Relaxed point defects in CuAlTe2 (I-42d)

Each is one defect in a periodic cell, named by the atoms that it adds and removes. Nearby atoms may have rearranged, and its site needn't be the most stable one. Unless it was free, the lattice is the bulk crystal's, which may come from another functional.

Al in place of one Te atom (Al13Cu12Te23, charge -2, atomic moments summing to 0.4 μB), loosely relaxed in r2SCAN+rVV10:
48
Lattice="3.0075 -9.0226 -5.9756 3.0075 9.0226 -5.9756 9.0226 -3.0075 5.9756" pbc="T T T"
Cu 6.062 -2.966 -8.97
Cu 5.946 2.971 -8.973
Te 4.586 -4.444 -7.498
Te 7.599 -1.566 -7.468
Te 4.511 1.524 -7.426
Cu 3.081 -3.019 -5.994
Cu 14.975 -2.943 -5.968
Al 6.071 -0.062 -5.998
Cu 3.011 3.01 -5.952
Cu 9.053 -3.019 -5.949
Al 5.838 -6.192 -5.782
Al 4.157 -7.535 -4.5
Te 7.593 -4.534 -4.514
Te 13.584 -4.528 -4.518
Te 4.492 -1.506 -4.458
Te 10.529 -1.507 -4.478
Te 7.593 1.501 -4.502
Te 4.497 4.522 -4.502
Al 5.835 -8.791 -3.139
Cu 9.016 -6.007 -2.967
Al 6.064 -3.062 -3.017
Al 12.067 -3.027 -2.992
Cu 3.046 0.012 -2.96
Cu 9.049 -0.001 -2.998
Al 6.018 2.983 -2.989
Te 10.5 -10.571 -1.562
Te 7.543 -7.499 -1.489
Te 4.511 -4.607 -1.539
Te 10.555 -4.569 -1.486
Te 7.526 -1.455 -1.506
Te 1.488 -1.396 -1.457
Te 4.516 1.496 -1.478
Te 10.547 1.465 -1.499
Te 7.538 4.553 -1.508
Al 9.064 -9.005 -0.016
Cu 6.054 -6.022 -0.024
Al 3.051 -2.989 -0.03
Al 9.045 -2.996 -0.013
Cu 5.989 -0.028 -0.021
Al 8.999 2.983 0.017
Te 10.605 -7.486 1.496
Te 7.468 -4.488 1.479
Te 4.508 -1.466 1.495
Te 10.58 -1.497 1.514
Te 7.438 1.477 1.492
Cu 5.969 -2.985 2.933
Al 9.054 -5.973 2.985
Al 9.045 0.051 3.018

Al in place of one Cu atom (Al13Cu11Te24, charge +2), loosely relaxed in r2SCAN+rVV10:
48
Lattice="3.0075 -9.0226 -5.9756 3.0075 9.0226 -5.9756 9.0226 -3.0075 5.9756" pbc="T T T"
Cu 6.056 -3.008 -8.951
Cu 5.967 3.025 -8.963
Al 9.051 -0.071 -8.91
Te 4.504 -4.425 -7.473
Te 4.52 1.569 -7.458
Te 7.508 -1.568 -7.438
Al 6.068 -5.966 -6.054
Al 3.011 -9.021 -5.971
Cu 9.008 -3.031 -5.957
Al 6.005 0.005 -5.954
Cu 3.01 3.005 -5.971
Al 11.972 0.034 -5.916
Al 6.056 5.96 -5.912
Te 7.56 -4.521 -4.467
Te 13.546 -4.545 -4.452
Te 4.44 -1.498 -4.473
Te 10.44 -1.511 -4.478
Te 7.58 1.505 -4.492
Te 4.444 4.499 -4.475
Te 4.5 -7.473 -4.45
Cu 9.026 -6.017 -2.995
Al 6.005 -2.997 -2.989
Cu 3.014 0.032 -2.99
Cu 8.999 0 -2.987
Al 6.024 2.994 -3.006
Al 11.955 2.974 -3.044
Cu 9.015 5.975 -2.994
Al 11.991 -2.941 -2.939
Te 10.499 -10.536 -1.534
Te 7.52 -7.46 -1.509
Te 4.498 -4.572 -1.511
Te 10.526 -4.573 -1.512
Te 1.535 -1.493 -1.53
Te 7.508 -1.446 -1.497
Te 4.529 1.439 -1.498
Te 10.53 1.422 -1.504
Te 7.499 4.57 -1.498
Al 8.983 2.964 -0.081
Cu 6.005 -6.019 -0.012
Cu 12.029 -5.987 -0.001
Al 9.019 -3.007 -0.032
Cu 6.03 0.003 0.003
Te 10.583 -7.498 1.478
Te 7.451 -4.501 1.464
Te 4.589 -1.5 1.497
Te 10.59 -1.52 1.47
Te 7.469 1.509 1.493
Al 9.099 0.039 2.922

One Cu vacancy (Al32Cu31Te64, charge -1), relaxed in r2SCAN+rVV10:
127
Lattice="0 -12.0301 -11.9513 -12.0301 0 -11.9513 12.0301 0 -11.9513" pbc="T T T"
Te -1.508 -10.484 -31.392
Cu -3 -9.033 -29.891
Te -4.462 -10.527 -28.388
Te 1.556 -10.532 -28.392
Te -1.554 -7.523 -28.39
Al -6.024 -9.034 -26.884
Al 0.007 -9.024 -26.897
Te -7.533 -10.58 -25.394
Te -1.502 -10.578 -25.398
Te 4.517 -10.581 -25.399
Te -4.51 -7.469 -25.402
Te 1.505 -7.465 -25.396
Te -1.506 -4.559 -25.4
Cu 6.03 -12.029 -23.905
Al -9.049 -9.044 -23.867
Al -3.007 -9.021 -23.902
Al 3.014 -9.023 -23.908
Cu 0 -6.007 -23.908
Al -2.976 -2.988 -23.865
Te -10.605 -10.601 -22.488
Te -1.417 -1.433 -22.488
Te -4.564 -10.53 -22.41
Te 1.455 -10.526 -22.407
Te 7.48 -10.521 -22.409
Te -7.464 -7.515 -22.415
Te -1.45 -7.518 -22.408
Te 4.566 -7.52 -22.406
Te -4.564 -4.516 -22.414
Te 1.455 -4.496 -22.419
Al -9.035 -11.99 -20.955
Cu -11.994 -9.078 -20.967
Cu -0.026 -2.96 -20.968
Al -2.988 -0.045 -20.953
Al -3.006 -12.028 -20.912
Cu -6.015 -9.02 -20.921
Cu 0.001 -9.023 -20.915
Cu 6.02 -9.028 -20.92
Al -9.019 -6.025 -20.916
Al -3.006 -6.006 -20.916
Al 3 -6.005 -20.93
Cu -6.012 -3.012 -20.919
Te -7.51 -10.476 -19.422
Te -1.5 -10.476 -19.414
Te 4.511 -10.472 -19.417
Te -10.531 -7.593 -19.44
Te -4.507 -7.571 -19.422
Te 1.506 -7.566 -19.421
Te 7.523 -7.573 -19.423
Te -7.521 -4.461 -19.42
Te 4.512 -4.461 -19.423
Te -1.493 -4.44 -19.44
Te -4.516 -1.556 -19.42
Te 1.515 -1.549 -19.443
Al 0.004 -0.003 -17.955
Al -6.005 -12.022 -17.925
Cu -9.02 -9.025 -17.938
Cu -3.007 -9.024 -17.926
Cu 3.002 -9.025 -17.924
Al -12.016 -6.027 -17.937
Al -6.013 -6.016 -17.93
Al -0.008 -6.006 -17.936
Al 6.019 -6.016 -17.93
Cu -9.02 -3.008 -17.926
Cu -3.004 -3.008 -17.939
Cu 3.007 -2.999 -17.941
Al -6.022 -0.011 -17.924
Te -4.438 -10.538 -16.417
Te 1.55 -10.518 -16.418
Te -7.567 -7.524 -16.436
Te -1.554 -7.513 -16.437
Te 4.462 -7.519 -16.433
Te -10.472 -4.52 -16.437
Te -4.458 -4.509 -16.437
Te 1.558 -4.508 -16.44
Te 7.573 -4.511 -16.432
Te -7.588 -1.495 -16.416
Te -1.551 -1.501 -16.44
Te 4.466 -1.504 -16.437
Cu -2.954 -12.001 -14.9
Al -6.001 -9.023 -14.944
Al -0.041 -9.04 -14.908
Cu -9.016 -6.016 -14.944
Cu -3.01 -6.017 -14.944
Cu 3.005 -6.016 -14.945
Cu 9.029 -6.015 -14.944
Al -11.985 -2.992 -14.908
Al -6.023 -3.01 -14.944
Al -0.001 -3.009 -14.946
Al 6.028 -2.996 -14.932
Cu -9.074 -0.032 -14.901
Cu -3.007 -0.001 -14.948
Cu 3.011 -0.001 -14.947
Te 4.513 -4.562 -13.451
Te -1.414 -10.628 -13.372
Te -4.51 -7.469 -13.44
Te 1.51 -7.472 -13.449
Te -7.516 -4.565 -13.441
Te -1.501 -4.567 -13.446
Te -4.513 -1.451 -13.449
Te 1.505 -1.453 -13.447
Te 7.537 -1.452 -13.441
Te -10.613 -1.405 -13.37
Al -2.975 -9.061 -12.001
Cu -6.012 -6.016 -11.953
Cu 0.004 -6.025 -11.956
Cu 6.017 -6.015 -11.96
Al -9.049 -2.973 -12.003
Al -3.009 -3.01 -11.957
Al 3.011 -3.011 -11.95
Cu -6.025 -0.004 -11.956
Cu 0.002 -0.001 -11.955
Te -1.448 -7.539 -10.467
Te -4.56 -4.513 -10.454
Te 1.453 -4.513 -10.455
Te -7.473 -1.513 -10.46
Te -1.452 -1.505 -10.457
Te 4.568 -1.502 -10.458
Al -2.993 -6.03 -8.979
Cu -6.015 -3.005 -8.97
Cu 0.001 -3.01 -8.964
Al 3.01 -0.004 -8.96
Te -1.503 -4.468 -7.469
Te -4.506 -1.561 -7.466
Te 1.502 -1.555 -7.463
Cu -2.996 -3.008 -5.972
Al 0.002 -0.001 -5.952
Te -1.546 -1.514 -4.466
